Relaxed crystal structures

LiTaS2 (P-6m2), relaxed in r2SCAN:
{"group": "P-6m2", "cell": {"a": 3.335, "c": 6.689}, "sites": [["Li", "1a", 0, 0, 0], ["Ta", "1b", 0, 0, 0.5], ["S", "2h", "1/3", "2/3", 0.2641]]}
